Relaxed structures from a DFT study of BCl3 adsorbed on fluorinated wurtzite ZnO(10-10), with 11.9 F per nm²

They can include metastable forms and reference structures, such as a clean host or a free molecule. Learned potentials proposed many of the starting structures, and made any amorphous part.

A slab (BCl3F32O48Zn64), relaxed in r2SCAN+rVV10 with the first 72 atoms held:
148
Lattice="12.9027 0 0 0 10.3924 0 0 0 34" pbc="T T F"
F 0.228 5.084 5
F 6.679 5.086 5.002
F 0.231 10.291 5
F 6.679 10.28 5.001
F 3.348 4.795 5.56
F 9.8 4.792 5.567
F 3.35 9.99 5.565
F 9.803 9.985 5.575
Zn 5.143 0.086 6.165
Zn 11.598 0.092 6.163
Zn 5.142 5.278 6.165
Zn 11.596 5.282 6.166
Zn 1.609 5.006 6.352
Zn 8.059 5.004 6.354
Zn 1.609 10.204 6.354
Zn 8.057 10.197 6.355
O 4.894 1.881 6.752
O 11.345 1.885 6.753
O 4.891 7.072 6.755
O 11.343 7.074 6.755
F 1.657 1.815 6.924
F 8.106 1.809 6.923
F 1.655 7.01 6.924
F 8.105 7.008 6.924
Zn 6.365 2.623 7.646
Zn 12.816 2.628 7.646
O 0.067 4.546 7.565
O 6.515 4.541 7.564
Zn 6.362 7.818 7.645
Zn 12.815 7.821 7.645
O 0.065 9.74 7.562
O 6.511 9.736 7.564
Zn 3.394 2.386 7.68
Zn 9.843 2.387 7.68
Zn 3.392 7.582 7.68
Zn 9.842 7.583 7.68
F 2.96 4.326 7.984
F 9.396 4.321 7.989
F 2.952 9.521 7.987
F 9.393 9.515 7.994
Zn 0.012 5.168 9.414
Zn 6.463 5.165 9.413
Zn 0.011 10.362 9.412
Zn 6.462 10.361 9.413
O 0.015 1.943 9.505
O 6.466 1.941 9.506
O 0.015 7.141 9.506
O 6.466 7.138 9.506
O 3.229 1.921 9.574
O 9.68 1.92 9.573
O 3.228 7.118 9.574
O 9.68 7.115 9.574
Zn 3.212 5.186 9.766
Zn 9.664 5.185 9.766
Zn 3.213 10.382 9.767
Zn 9.664 10.382 9.767
Zn 1.595 2.583 10.441
Zn 4.875 2.57 10.447
Zn 8.046 2.583 10.441
Zn 11.327 2.569 10.447
Zn 1.595 7.781 10.441
Zn 4.876 7.765 10.447
Zn 8.047 7.78 10.441
Zn 11.326 7.766 10.447
O 1.552 4.545 10.519
O 4.884 4.542 10.481
O 8.002 4.544 10.52
O 11.336 4.541 10.481
O 1.551 9.742 10.519
O 4.884 9.737 10.481
O 8.002 9.741 10.52
O 11.336 9.738 10.481
Zn 4.851 0.024 12.336
O 1.573 1.97 12.332
O 7.985 1.952 12.307
O 11.331 1.952 12.344
Zn 4.941 5.184 12.325
Zn 8.083 5.233 12.343
Zn 11.362 5.185 12.335
O 1.546 7.104 12.307
O 4.954 7.159 12.326
O 8.004 7.195 12.328
O 11.316 7.152 12.319
Zn 11.346 10.375 12.349
Zn 1.571 0.007 12.38
O 4.825 1.99 12.38
Zn 1.588 5.128 12.397
Zn 7.991 10.385 12.376
Zn 9.66 2.605 13.039
Zn 3.227 7.665 13.017
Zn 9.682 7.82 13.075
O 3.241 9.623 13.148
Zn 3.159 2.662 13.228
O 6.518 4.508 13.245
O 9.699 4.54 13.21
O 3.326 4.639 13.241
O 9.654 9.758 13.222
O 12.883 4.552 13.309
O 0.004 9.695 13.283
Zn 6.445 2.549 13.401
Zn 0.002 7.724 13.407
Zn 6.461 7.856 13.407
O 6.401 9.838 13.418
Zn 0.018 2.576 13.467
F 9.278 1.757 14.823
F 9.488 6.937 14.848
F 3.026 1.43 14.874
F 1.776 3.627 14.92
F 3.241 7.209 14.946
Zn 6.571 5.321 14.955
Zn 3.279 9.856 15.034
Zn 10.007 5.003 15.085
Zn 9.782 10.231 15.117
Zn 6.373 0.152 15.237
O 12.875 1.765 15.242
Zn 3.257 5.03 15.213
Zn 0.062 5.176 15.223
O 12.833 7.135 15.238
O 6.577 7.237 15.247
Zn 12.727 10.261 15.16
O 6.47 2.083 15.337
F 8.206 4.49 15.8
F 1.573 9.407 15.829
F 8.036 9.671 15.946
O 11.443 4.41 16.049
O 4.999 5 16.033
O 11.217 9.644 16.077
O 4.771 9.947 16.237
Zn 1.675 2.233 16.338
F 1.735 5.503 16.414
Zn 8.131 2.538 16.471
Zn 8.068 7.627 16.482
Zn 11.672 2.609 16.63
Zn 5.291 3.151 16.623
Zn 1.475 7.469 16.611
Zn 11.489 7.83 16.596
Zn 5.209 6.841 16.785
F 3.419 2.987 16.935
F 9.849 2.184 17.24
F 9.744 7.375 17.32
B 4.602 10.292 17.53
F 0.382 2.457 17.741
F 6.8 3.023 17.798
F 6.781 7.165 17.858
F 0.046 7.752 17.867
Cl 3.429 7.486 17.96
Cl 3.024 0.384 18.182
Cl 6.002 0.004 18.578

A slab (BCl3F32O48Zn64), relaxed in r2SCAN+rVV10 with the first 72 atoms held:
148
Lattice="12.9027 0 0 0 10.3924 0 0 0 34" pbc="T T F"
F 0.228 5.084 5
F 6.679 5.086 5.002
F 0.231 10.291 5
F 6.679 10.28 5.001
F 3.348 4.795 5.56
F 9.8 4.792 5.567
F 3.35 9.99 5.565
F 9.803 9.985 5.575
Zn 5.143 0.086 6.165
Zn 11.598 0.092 6.163
Zn 5.142 5.278 6.165
Zn 11.596 5.282 6.166
Zn 1.609 5.006 6.352
Zn 8.059 5.004 6.354
Zn 1.609 10.204 6.354
Zn 8.057 10.197 6.355
O 4.894 1.881 6.752
O 11.345 1.885 6.753
O 4.891 7.072 6.755
O 11.343 7.074 6.755
F 1.657 1.815 6.924
F 8.106 1.809 6.923
F 1.655 7.01 6.924
F 8.105 7.008 6.924
Zn 6.365 2.623 7.646
Zn 12.816 2.628 7.646
O 0.067 4.546 7.565
O 6.515 4.541 7.564
Zn 6.362 7.818 7.645
Zn 12.815 7.821 7.645
O 0.065 9.74 7.562
O 6.511 9.736 7.564
Zn 3.394 2.386 7.68
Zn 9.843 2.387 7.68
Zn 3.392 7.582 7.68
Zn 9.842 7.583 7.68
F 2.96 4.326 7.984
F 9.396 4.321 7.989
F 2.952 9.521 7.987
F 9.393 9.515 7.994
Zn 0.012 5.168 9.414
Zn 6.463 5.165 9.413
Zn 0.011 10.362 9.412
Zn 6.462 10.361 9.413
O 0.015 1.943 9.505
O 6.466 1.941 9.506
O 0.015 7.141 9.506
O 6.466 7.138 9.506
O 3.229 1.921 9.574
O 9.68 1.92 9.573
O 3.228 7.118 9.574
O 9.68 7.115 9.574
Zn 3.212 5.186 9.766
Zn 9.664 5.185 9.766
Zn 3.213 10.382 9.767
Zn 9.664 10.382 9.767
Zn 1.595 2.583 10.441
Zn 4.875 2.57 10.447
Zn 8.046 2.583 10.441
Zn 11.327 2.569 10.447
Zn 1.595 7.781 10.441
Zn 4.876 7.765 10.447
Zn 8.047 7.78 10.441
Zn 11.326 7.766 10.447
O 1.552 4.545 10.519
O 4.884 4.542 10.481
O 8.002 4.544 10.52
O 11.336 4.541 10.481
O 1.551 9.742 10.519
O 4.884 9.737 10.481
O 8.002 9.741 10.52
O 11.336 9.738 10.481
Zn 11.303 0.025 12.336
O 1.534 1.953 12.307
O 4.879 1.952 12.344
O 8.024 1.97 12.332
Zn 1.631 5.234 12.343
Zn 4.91 5.185 12.335
Zn 11.391 5.184 12.326
O 7.997 7.102 12.307
O 1.552 7.196 12.328
O 4.865 7.152 12.319
O 11.405 7.159 12.325
Zn 4.894 10.375 12.348
Zn 8.021 0.007 12.38
O 11.277 1.991 12.38
Zn 8.039 5.127 12.398
Zn 1.539 10.386 12.375
Zn 3.209 2.606 13.039
Zn 9.679 7.664 13.015
Zn 3.231 7.821 13.074
O 9.692 9.623 13.144
Zn 9.61 2.661 13.227
O 0.067 4.51 13.245
O 3.247 4.541 13.21
O 9.776 4.637 13.244
O 3.201 9.758 13.222
O 6.431 4.552 13.309
O 6.453 9.694 13.282
Zn 12.897 2.551 13.402
Zn 6.454 7.723 13.408
Zn 0.009 7.858 13.407
O 12.851 9.839 13.419
Zn 6.468 2.576 13.468
F 2.828 1.759 14.823
F 3.038 6.939 14.847
F 9.469 1.429 14.869
F 8.22 3.631 14.925
F 9.697 7.213 14.944
Zn 0.12 5.324 14.954
Zn 9.726 9.854 15.029
Zn 3.557 5.005 15.085
Zn 3.329 10.232 15.117
Zn 12.822 0.154 15.238
O 6.422 1.764 15.241
Zn 9.71 5.027 15.217
Zn 6.516 5.174 15.224
O 6.381 7.134 15.238
O 0.127 7.24 15.247
Zn 6.272 10.26 15.159
O 0.021 2.085 15.336
F 1.756 4.493 15.798
F 8.021 9.404 15.822
F 1.583 9.675 15.948
O 4.992 4.411 16.048
O 11.453 5.004 16.035
O 4.763 9.643 16.078
O 11.215 9.957 16.236
Zn 8.127 2.229 16.337
F 8.191 5.508 16.416
Zn 1.683 2.541 16.47
Zn 1.617 7.632 16.484
Zn 5.221 2.609 16.629
Zn 11.747 3.155 16.623
Zn 7.926 7.472 16.612
Zn 5.037 7.828 16.595
Zn 11.661 6.848 16.782
F 9.873 2.992 16.926
F 3.399 2.183 17.24
F 3.293 7.372 17.32
B 11.039 10.302 17.527
F 6.834 2.459 17.74
F 0.354 3.028 17.797
F 0.326 7.18 17.858
F 6.496 7.756 17.867
Cl 9.883 7.496 17.958
Cl 9.455 0.391 18.171
Cl 12.431 0.019 18.584

A slab (BCl3F32O48Zn64), relaxed in r2SCAN+rVV10 with the first 72 atoms held:
148
Lattice="12.9027 0 0 0 10.3924 0 0 0 34" pbc="T T F"
F 0.228 5.084 5
F 6.679 5.086 5.002
F 0.231 10.291 5
F 6.679 10.28 5.001
F 3.348 4.795 5.56
F 9.8 4.792 5.567
F 3.35 9.99 5.565
F 9.803 9.985 5.575
Zn 5.143 0.086 6.165
Zn 11.598 0.092 6.163
Zn 5.142 5.278 6.165
Zn 11.596 5.282 6.166
Zn 1.609 5.006 6.352
Zn 8.059 5.004 6.354
Zn 1.609 10.204 6.354
Zn 8.057 10.197 6.355
O 4.894 1.881 6.752
O 11.345 1.885 6.753
O 4.891 7.072 6.755
O 11.343 7.074 6.755
F 1.657 1.815 6.924
F 8.106 1.809 6.923
F 1.655 7.01 6.924
F 8.105 7.008 6.924
Zn 6.365 2.623 7.646
Zn 12.816 2.628 7.646
O 0.067 4.546 7.565
O 6.515 4.541 7.564
Zn 6.362 7.818 7.645
Zn 12.815 7.821 7.645
O 0.065 9.74 7.562
O 6.511 9.736 7.564
Zn 3.394 2.386 7.68
Zn 9.843 2.387 7.68
Zn 3.392 7.582 7.68
Zn 9.842 7.583 7.68
F 2.96 4.326 7.984
F 9.396 4.321 7.989
F 2.952 9.521 7.987
F 9.393 9.515 7.994
Zn 0.012 5.168 9.414
Zn 6.463 5.165 9.413
Zn 0.011 10.362 9.412
Zn 6.462 10.361 9.413
O 0.015 1.943 9.505
O 6.466 1.941 9.506
O 0.015 7.141 9.506
O 6.466 7.138 9.506
O 3.229 1.921 9.574
O 9.68 1.92 9.573
O 3.228 7.118 9.574
O 9.68 7.115 9.574
Zn 3.212 5.186 9.766
Zn 9.664 5.185 9.766
Zn 3.213 10.382 9.767
Zn 9.664 10.382 9.767
Zn 1.595 2.583 10.441
Zn 4.875 2.57 10.447
Zn 8.046 2.583 10.441
Zn 11.327 2.569 10.447
Zn 1.595 7.781 10.441
Zn 4.876 7.765 10.447
Zn 8.047 7.78 10.441
Zn 11.326 7.766 10.447
O 1.552 4.545 10.519
O 4.884 4.542 10.481
O 8.002 4.544 10.52
O 11.336 4.541 10.481
O 1.551 9.742 10.519
O 4.884 9.737 10.481
O 8.002 9.741 10.52
O 11.336 9.738 10.481
Zn 4.853 0.024 12.335
O 1.573 1.971 12.332
O 7.985 1.952 12.307
O 11.331 1.952 12.344
Zn 4.939 5.184 12.325
Zn 8.082 5.233 12.343
Zn 11.361 5.186 12.335
O 1.546 7.104 12.306
O 4.953 7.159 12.326
O 8.004 7.196 12.328
O 11.316 7.153 12.319
Zn 11.345 10.375 12.349
Zn 1.57 0.008 12.379
O 4.826 1.99 12.38
Zn 1.588 5.128 12.398
Zn 7.991 10.386 12.376
Zn 9.66 2.606 13.038
Zn 3.227 7.667 13.016
Zn 9.682 7.82 13.074
O 3.241 9.625 13.145
Zn 3.16 2.662 13.224
O 6.517 4.51 13.245
O 9.698 4.541 13.209
O 3.325 4.637 13.243
O 9.653 9.758 13.222
O 12.882 4.553 13.308
O 0.003 9.694 13.282
Zn 6.446 2.551 13.401
Zn 0.003 7.723 13.408
Zn 6.461 7.857 13.407
O 6.401 9.838 13.419
Zn 0.017 2.577 13.467
F 9.28 1.759 14.822
F 9.489 6.938 14.847
F 3.019 1.435 14.87
F 1.767 3.636 14.928
F 3.238 7.209 14.943
Zn 6.571 5.324 14.954
Zn 3.277 9.862 15.03
Zn 10.009 5.004 15.084
Zn 9.782 10.232 15.116
Zn 6.373 0.153 15.236
O 12.875 1.765 15.241
Zn 3.257 5.031 15.216
Zn 0.066 5.175 15.225
O 12.835 7.134 15.238
O 6.579 7.24 15.248
Zn 12.726 10.262 15.158
O 6.472 2.085 15.336
F 8.207 4.493 15.798
F 1.572 9.408 15.824
F 8.036 9.673 15.947
O 11.444 4.41 16.047
O 5 5.002 16.034
O 11.216 9.645 16.077
O 4.766 9.959 16.235
Zn 1.675 2.234 16.338
F 1.739 5.508 16.422
Zn 8.132 2.541 16.47
Zn 8.072 7.629 16.483
Zn 11.671 2.608 16.629
Zn 5.293 3.153 16.622
Zn 1.478 7.473 16.611
Zn 11.491 7.83 16.595
Zn 5.214 6.843 16.786
F 3.42 2.989 16.931
F 9.849 2.183 17.24
F 9.748 7.374 17.32
B 4.594 10.3 17.528
F 0.381 2.457 17.741
F 6.803 3.027 17.797
F 6.785 7.169 17.859
F 0.049 7.76 17.866
Cl 3.436 7.494 17.958
Cl 3.013 0.389 18.179
Cl 5.991 0.015 18.58

A slab (BCl3F32O48Zn64), relaxed in r2SCAN+rVV10 with the first 72 atoms held:
148
Lattice="12.9027 0 0 0 10.3924 0 0 0 34" pbc="T T F"
F 0.228 5.084 5
F 6.679 5.086 5.002
F 0.231 10.291 5
F 6.679 10.28 5.001
F 3.348 4.795 5.56
F 9.8 4.792 5.567
F 3.35 9.99 5.565
F 9.803 9.985 5.575
Zn 5.143 0.086 6.165
Zn 11.598 0.092 6.163
Zn 5.142 5.278 6.165
Zn 11.596 5.282 6.166
Zn 1.609 5.006 6.352
Zn 8.059 5.004 6.354
Zn 1.609 10.204 6.354
Zn 8.057 10.197 6.355
O 4.894 1.881 6.752
O 11.345 1.885 6.753
O 4.891 7.072 6.755
O 11.343 7.074 6.755
F 1.657 1.815 6.924
F 8.106 1.809 6.923
F 1.655 7.01 6.924
F 8.105 7.008 6.924
Zn 6.365 2.623 7.646
Zn 12.816 2.628 7.646
O 0.067 4.546 7.565
O 6.515 4.541 7.564
Zn 6.362 7.818 7.645
Zn 12.815 7.821 7.645
O 0.065 9.74 7.562
O 6.511 9.736 7.564
Zn 3.394 2.386 7.68
Zn 9.843 2.387 7.68
Zn 3.392 7.582 7.68
Zn 9.842 7.583 7.68
F 2.96 4.326 7.984
F 9.396 4.321 7.989
F 2.952 9.521 7.987
F 9.393 9.515 7.994
Zn 0.012 5.168 9.414
Zn 6.463 5.165 9.413
Zn 0.011 10.362 9.412
Zn 6.462 10.361 9.413
O 0.015 1.943 9.505
O 6.466 1.941 9.506
O 0.015 7.141 9.506
O 6.466 7.138 9.506
O 3.229 1.921 9.574
O 9.68 1.92 9.573
O 3.228 7.118 9.574
O 9.68 7.115 9.574
Zn 3.212 5.186 9.766
Zn 9.664 5.185 9.766
Zn 3.213 10.382 9.767
Zn 9.664 10.382 9.767
Zn 1.595 2.583 10.441
Zn 4.875 2.57 10.447
Zn 8.046 2.583 10.441
Zn 11.327 2.569 10.447
Zn 1.595 7.781 10.441
Zn 4.876 7.765 10.447
Zn 8.047 7.78 10.441
Zn 11.326 7.766 10.447
O 1.552 4.545 10.519
O 4.884 4.542 10.481
O 8.002 4.544 10.52
O 11.336 4.541 10.481
O 1.551 9.742 10.519
O 4.884 9.737 10.481
O 8.002 9.741 10.52
O 11.336 9.738 10.481
Zn 4.91 0.003 12.346
Zn 11.297 0.002 12.347
O 1.578 1.926 12.3
O 4.922 1.971 12.349
O 8.049 1.962 12.348
O 11.309 1.965 12.322
Zn 1.607 5.228 12.34
Zn 4.905 5.165 12.346
Zn 11.374 5.216 12.308
O 4.857 7.143 12.327
O 1.527 7.188 12.328
O 7.981 7.151 12.316
O 11.348 7.188 12.342
Zn 8.032 0.004 12.387
Zn 8.011 5.171 12.381
Zn 1.552 10.359 12.377
Zn 3.235 2.582 13.062
Zn 9.648 7.746 13.07
Zn 3.209 7.803 13.072
Zn 9.674 2.645 13.205
O 0.038 4.485 13.209
O 3.225 4.528 13.192
O 9.742 4.649 13.155
O 3.231 9.743 13.212
Zn 0.011 2.519 13.348
O 6.46 9.75 13.335
O 9.687 9.695 13.274
O 6.442 4.57 13.36
Zn 6.432 7.777 13.394
Zn 12.886 7.797 13.446
O 12.859 9.774 13.373
Zn 6.509 2.584 13.5
F 8.441 3.302 14.82
F 2.914 6.917 14.839
F 10.296 1.589 14.906
F 3.003 1.776 14.866
F 9.459 7.096 14.939
Zn 12.886 5.174 14.97
Zn 3.368 4.98 15.08
Zn 9.597 4.993 15.097
Zn 3.372 10.209 15.101
Zn 12.877 0.096 15.174
O 0.077 2.014 15.247
Zn 6.257 5.276 15.206
O 6.328 7.219 15.241
Zn 9.818 10.074 15.16
Zn 6.329 10.338 15.215
O 6.336 1.867 15.329
O 12.901 7.103 15.265
F 1.624 9.524 15.791
F 1.623 4.44 15.873
F 8.108 9.549 15.897
O 11.288 4.757 15.98
O 4.815 4.427 16.05
O 4.804 9.758 16.148
F 7.993 5.285 16.273
O 11.379 9.822 16.282
Zn 11.396 2.825 16.428
Zn 7.793 2.573 16.547
Zn 7.92 7.411 16.504
Zn 1.521 7.521 16.475
Zn 1.459 2.499 16.565
Zn 4.928 2.603 16.615
Zn 5.024 7.942 16.67
Zn 11.617 6.55 16.845
F 9.578 2.77 17.172
F 3.245 7.473 17.294
F 3.152 2.223 17.351
B 11.429 9.997 17.618
F 12.82 2.663 17.747
F 0.377 6.633 17.797
F 6.546 7.721 17.837
F 6.444 2.628 17.875
Cl 9.807 7.27 17.907
Cl 10.061 0.197 18.534
Cl 0.05 9.709 18.466

A slab (BCl3F32O48Zn64), relaxed in r2SCAN+rVV10 with the first 72 atoms held:
148
Lattice="12.9027 0 0 0 10.3924 0 0 0 34" pbc="T T F"
F 0.228 5.084 5
F 6.679 5.086 5.002
F 0.231 10.291 5
F 6.679 10.28 5.001
F 3.348 4.795 5.56
F 9.8 4.792 5.567
F 3.35 9.99 5.565
F 9.803 9.985 5.575
Zn 5.143 0.086 6.165
Zn 11.598 0.092 6.163
Zn 5.142 5.278 6.165
Zn 11.596 5.282 6.166
Zn 1.609 5.006 6.352
Zn 8.059 5.004 6.354
Zn 1.609 10.204 6.354
Zn 8.057 10.197 6.355
O 4.894 1.881 6.752
O 11.345 1.885 6.753
O 4.891 7.072 6.755
O 11.343 7.074 6.755
F 1.657 1.815 6.924
F 8.106 1.809 6.923
F 1.655 7.01 6.924
F 8.105 7.008 6.924
Zn 6.365 2.623 7.646
Zn 12.816 2.628 7.646
O 0.067 4.546 7.565
O 6.515 4.541 7.564
Zn 6.362 7.818 7.645
Zn 12.815 7.821 7.645
O 0.065 9.74 7.562
O 6.511 9.736 7.564
Zn 3.394 2.386 7.68
Zn 9.843 2.387 7.68
Zn 3.392 7.582 7.68
Zn 9.842 7.583 7.68
F 2.96 4.326 7.984
F 9.396 4.321 7.989
F 2.952 9.521 7.987
F 9.393 9.515 7.994
Zn 0.012 5.168 9.414
Zn 6.463 5.165 9.413
Zn 0.011 10.362 9.412
Zn 6.462 10.361 9.413
O 0.015 1.943 9.505
O 6.466 1.941 9.506
O 0.015 7.141 9.506
O 6.466 7.138 9.506
O 3.229 1.921 9.574
O 9.68 1.92 9.573
O 3.228 7.118 9.574
O 9.68 7.115 9.574
Zn 3.212 5.186 9.766
Zn 9.664 5.185 9.766
Zn 3.213 10.382 9.767
Zn 9.664 10.382 9.767
Zn 1.595 2.583 10.441
Zn 4.875 2.57 10.447
Zn 8.046 2.583 10.441
Zn 11.327 2.569 10.447
Zn 1.595 7.781 10.441
Zn 4.876 7.765 10.447
Zn 8.047 7.78 10.441
Zn 11.326 7.766 10.447
O 1.552 4.545 10.519
O 4.884 4.542 10.481
O 8.002 4.544 10.52
O 11.336 4.541 10.481
O 1.551 9.742 10.519
O 4.884 9.737 10.481
O 8.002 9.741 10.52
O 11.336 9.738 10.481
O 1.547 1.962 12.31
O 4.894 1.954 12.343
O 8.002 1.963 12.309
O 11.349 1.954 12.345
Zn 4.907 5.178 12.345
Zn 11.353 5.178 12.347
O 1.542 7.159 12.313
O 4.89 7.152 12.346
O 8.002 7.159 12.309
O 11.349 7.153 12.349
Zn 4.904 10.371 12.346
Zn 11.362 10.37 12.347
Zn 8.018 0.001 12.372
Zn 1.567 5.194 12.377
Zn 8.017 5.196 12.375
Zn 1.569 10.39 12.377
Zn 3.216 2.608 13.039
Zn 9.671 2.603 13.044
Zn 9.669 7.799 13.047
Zn 3.21 7.793 13.052
O 3.239 4.544 13.203
O 9.682 4.54 13.203
O 3.237 9.731 13.206
O 9.685 9.737 13.199
O 0.005 4.559 13.338
O 6.459 4.552 13.339
O 0.012 9.734 13.334
O 6.461 9.745 13.334
Zn 0.017 2.588 13.431
Zn 6.468 2.582 13.421
Zn 0.017 7.764 13.45
Zn 6.467 7.775 13.421
F 2.96 1.739 14.812
F 9.417 1.757 14.83
F 2.914 6.929 14.831
F 9.424 6.938 14.827
Zn 3.397 4.995 15.103
Zn 9.841 4.99 15.101
Zn 3.412 10.193 15.098
Zn 9.837 10.201 15.089
Zn 6.369 0.046 15.185
Zn 12.82 0.019 15.188
Zn 6.352 5.226 15.199
Zn 12.804 5.247 15.202
O 0.072 1.937 15.273
O 6.529 1.96 15.27
O 6.524 7.144 15.267
O 0.064 7.163 15.323
F 1.651 4.361 15.789
F 8.112 4.426 15.889
F 1.68 9.605 15.857
F 8.115 9.617 15.873
O 11.327 4.45 16.03
O 11.316 9.693 16.045
O 4.869 4.474 16.066
O 4.89 9.696 16.063
Zn 1.633 2.405 16.452
Zn 8.069 2.429 16.479
Zn 1.641 7.617 16.502
Zn 8.065 7.616 16.46
Zn 11.588 2.669 16.634
Zn 5.143 2.684 16.66
Zn 5.171 7.91 16.659
Zn 11.57 7.927 16.7
F 3.364 2.129 17.238
F 3.41 7.366 17.241
F 9.805 2.189 17.265
F 9.782 7.39 17.262
F 0.234 2.453 17.825
F 6.683 2.529 17.825
F 6.701 7.74 17.826
Cl 0.263 7.833 18.317
Cl 2.073 4.701 18.908
F 12.321 4.712 18.959
B 0.495 4.18 19.495
Cl 0.359 3.163 20.896

A slab (BCl3F32O48Zn64), relaxed in r2SCAN+rVV10 with the first 72 atoms held:
148
Lattice="12.9027 0 0 0 10.3924 0 0 0 34" pbc="T T F"
F 0.228 5.084 5
F 6.679 5.086 5.002
F 0.231 10.291 5
F 6.679 10.28 5.001
F 3.348 4.795 5.56
F 9.8 4.792 5.567
F 3.35 9.99 5.565
F 9.803 9.985 5.575
Zn 5.143 0.086 6.165
Zn 11.598 0.092 6.163
Zn 5.142 5.278 6.165
Zn 11.596 5.282 6.166
Zn 1.609 5.006 6.352
Zn 8.059 5.004 6.354
Zn 1.609 10.204 6.354
Zn 8.057 10.197 6.355
O 4.894 1.881 6.752
O 11.345 1.885 6.753
O 4.891 7.072 6.755
O 11.343 7.074 6.755
F 1.657 1.815 6.924
F 8.106 1.809 6.923
F 1.655 7.01 6.924
F 8.105 7.008 6.924
Zn 6.365 2.623 7.646
Zn 12.816 2.628 7.646
O 0.067 4.546 7.565
O 6.515 4.541 7.564
Zn 6.362 7.818 7.645
Zn 12.815 7.821 7.645
O 0.065 9.74 7.562
O 6.511 9.736 7.564
Zn 3.394 2.386 7.68
Zn 9.843 2.387 7.68
Zn 3.392 7.582 7.68
Zn 9.842 7.583 7.68
F 2.96 4.326 7.984
F 9.396 4.321 7.989
F 2.952 9.521 7.987
F 9.393 9.515 7.994
Zn 0.012 5.168 9.414
Zn 6.463 5.165 9.413
Zn 0.011 10.362 9.412
Zn 6.462 10.361 9.413
O 0.015 1.943 9.505
O 6.466 1.941 9.506
O 0.015 7.141 9.506
O 6.466 7.138 9.506
O 3.229 1.921 9.574
O 9.68 1.92 9.573
O 3.228 7.118 9.574
O 9.68 7.115 9.574
Zn 3.212 5.186 9.766
Zn 9.664 5.185 9.766
Zn 3.213 10.382 9.767
Zn 9.664 10.382 9.767
Zn 1.595 2.583 10.441
Zn 4.875 2.57 10.447
Zn 8.046 2.583 10.441
Zn 11.327 2.569 10.447
Zn 1.595 7.781 10.441
Zn 4.876 7.765 10.447
Zn 8.047 7.78 10.441
Zn 11.326 7.766 10.447
O 1.552 4.545 10.519
O 4.884 4.542 10.481
O 8.002 4.544 10.52
O 11.336 4.541 10.481
O 1.551 9.742 10.519
O 4.884 9.737 10.481
O 8.002 9.741 10.52
O 11.336 9.738 10.481
O 1.548 1.963 12.312
O 4.892 1.955 12.343
O 8.001 1.962 12.309
O 11.346 1.952 12.344
Zn 4.907 5.175 12.346
Zn 11.355 5.178 12.347
O 1.541 7.158 12.311
O 4.891 7.151 12.346
O 8.003 7.16 12.309
O 11.349 7.153 12.348
Zn 4.904 10.373 12.345
Zn 11.359 10.369 12.348
Zn 8.017 0 12.373
Zn 1.57 5.194 12.377
Zn 8.02 5.197 12.373
Zn 1.566 10.391 12.376
Zn 3.215 2.606 13.049
Zn 9.669 2.603 13.044
Zn 3.21 7.792 13.044
Zn 9.67 7.798 13.049
O 3.239 4.542 13.207
O 9.684 4.54 13.202
O 3.236 9.73 13.201
O 9.684 9.737 13.202
O 0.008 4.559 13.337
O 6.463 4.55 13.335
O 0.01 9.735 13.335
O 6.459 9.748 13.336
Zn 0.012 2.589 13.427
Zn 6.467 2.58 13.423
Zn 0.015 7.764 13.448
Zn 6.468 7.778 13.42
F 2.975 1.732 14.826
F 9.408 1.754 14.829
F 2.911 6.935 14.824
F 9.43 6.936 14.829
Zn 3.399 5.003 15.106
Zn 9.845 4.988 15.1
Zn 3.411 10.176 15.092
Zn 9.835 10.202 15.093
Zn 6.362 0.045 15.191
Zn 12.814 0.022 15.189
Zn 6.364 5.231 15.191
Zn 12.814 5.242 15.202
O 0.067 1.94 15.267
O 6.518 1.96 15.273
O 6.528 7.149 15.266
O 0.061 7.16 15.319
F 1.661 4.37 15.81
F 8.117 4.424 15.889
F 1.676 9.605 15.858
F 8.112 9.62 15.878
O 11.335 4.439 16.019
O 11.315 9.686 16.046
O 4.88 4.49 16.06
O 4.885 9.687 16.068
Zn 1.624 2.399 16.436
Zn 8.059 2.425 16.477
Zn 1.637 7.617 16.495
Zn 8.065 7.618 16.462
Zn 5.136 2.704 16.665
Zn 11.581 2.67 16.66
Zn 5.167 7.899 16.661
Zn 11.569 7.919 16.699
F 3.403 7.352 17.236
F 3.343 2.212 17.262
F 9.792 2.179 17.265
F 9.781 7.383 17.266
F 0.232 2.375 17.824
F 6.676 2.535 17.826
F 6.699 7.734 17.827
Cl 0.263 7.794 18.316
F 1.23 4.704 18.537
B 0.442 4.106 19.414
Cl 11.628 4.475 19.389
Cl 1.153 3.178 20.7
